Relaxed crystal structures

Rb2LiRhBr6 (P-3m1), relaxed in r2SCAN+rVV10:
{"group": "P-3m1", "cell": {"a": 7.272, "c": 6.294}, "sites": [["Rb", "2d", "1/3", "2/3", 0.2725], ["Li", "1a", 0, 0, 0], ["Rh", "1b", 0, 0, 0.5], ["Br", "6i", 0.1622, 0.8378, 0.7297]]}

RbBr3 (R-3m), relaxed in r2SCAN+rVV10:
{"group": "R-3m", "cell": {"a": 6.185, "c": 12.071}, "sites": [["Rb", "3a", 0, 0, 0], ["Br", "3b", 0, 0, 0.5], ["Br", "6c", 0, 0, 0.2884]]}

RbBr3 (P2/m), relaxed in r2SCAN+rVV10:
{"group": "P2/m", "cell": {"a": 5.16, "b": 4.593, "c": 8.335, "beta": 125.44}, "sites": [["Rb", "1e", 0.5, 0.5, 0], ["Br", "1a", 0, 0, 0], ["Br", "2m", 0.0242, 0, 0.3631]]}

RbBr2 (I4/mmm), relaxed in r2SCAN+rVV10:
{"group": "I4/mmm", "cell": {"a": 4.588, "c": 21.709}, "sites": [["Rb", "4e", 0, 0, 0.1469], ["Br", "4e", 0, 0, 0.3081], ["Br", "4e", 0, 0, 0.4425]]}

RbBr3 (P4/mmm), relaxed in r2SCAN+rVV10:
{"group": "P4/mmm", "cell": {"a": 4.726, "c": 8.367}, "sites": [["Rb", "1c", 0.5, 0.5, 0], ["Br", "1a", 0, 0, 0], ["Br", "2g", 0, 0, 0.357]]}

RbBr3 (Cmcm), relaxed in r2SCAN+rVV10:
{"group": "Cmcm", "cell": {"a": 6.189, "b": 9.173, "c": 10.101}, "sites": [["Rb", "4c", 0, 0.2282, 0.25], ["Br", "4c", 0, 0.8645, 0.25], ["Br", "8f", 0, 0.3898, 0.5678]]}

RbBr5 (P63/mmc), relaxed in r2SCAN+rVV10:
{"group": "P6_3/mmc", "cell": {"a": 6.154, "c": 13.506}, "sites": [["Rb", "2a", 0, 0, 0], ["Br", "2c", "1/3", "2/3", 0.25], ["Br", "4f", "1/3", "2/3", 0.0612], ["Br", "4f", "1/3", "2/3", 0.663]]}

LiBr2 (I4/mmm), relaxed in r2SCAN+rVV10:
{"group": "I4/mmm", "cell": {"a": 3.812, "c": 22.85}, "sites": [["Li", "4e", 0, 0, 0.194], ["Br", "4e", 0, 0, 0.3109], ["Br", "4e", 0, 0, 0.4492]]}

RbBr3 (P4/mmm), relaxed in r2SCAN+rVV10:
{"group": "P4/mmm", "cell": {"a": 4.402, "c": 8.373}, "sites": [["Rb", "1d", 0.5, 0.5, 0.5], ["Br", "1a", 0, 0, 0], ["Br", "2g", 0, 0, 0.3055]]}

RbBr3 (C2/m), relaxed in r2SCAN+rVV10:
{"group": "C2/m", "cell": {"a": 6.289, "b": 6.273, "c": 8.104, "beta": 116.34}, "sites": [["Rb", "2a", 0, 0, 0], ["Br", "2d", 0.5, 0, 0.5], ["Br", "4i", 0.6021, 0, 0.227]]}

RbBr2 (C2/m), relaxed in r2SCAN+rVV10:
{"group": "C2/m", "cell": {"a": 9.366, "b": 5.656, "c": 7.98, "beta": 102.13}, "sites": [["Rb", "4i", 0.3623, 0, 0.1948], ["Br", "2a", 0, 0, 0], ["Br", "2c", 0, 0, 0.5], ["Br", "4i", 0.7323, 0, 0.3416]]}

RbBr2 (C2/m), relaxed in r2SCAN+rVV10:
{"group": "C2/m", "cell": {"a": 5.984, "b": 6.045, "c": 12.022, "beta": 104.85}, "sites": [["Rb", "4i", 0.5771, 0, 0.174], ["Br", "2a", 0, 0, 0], ["Br", "2c", 0, 0, 0.5], ["Br", "4i", 0.1427, 0, 0.3173]]}
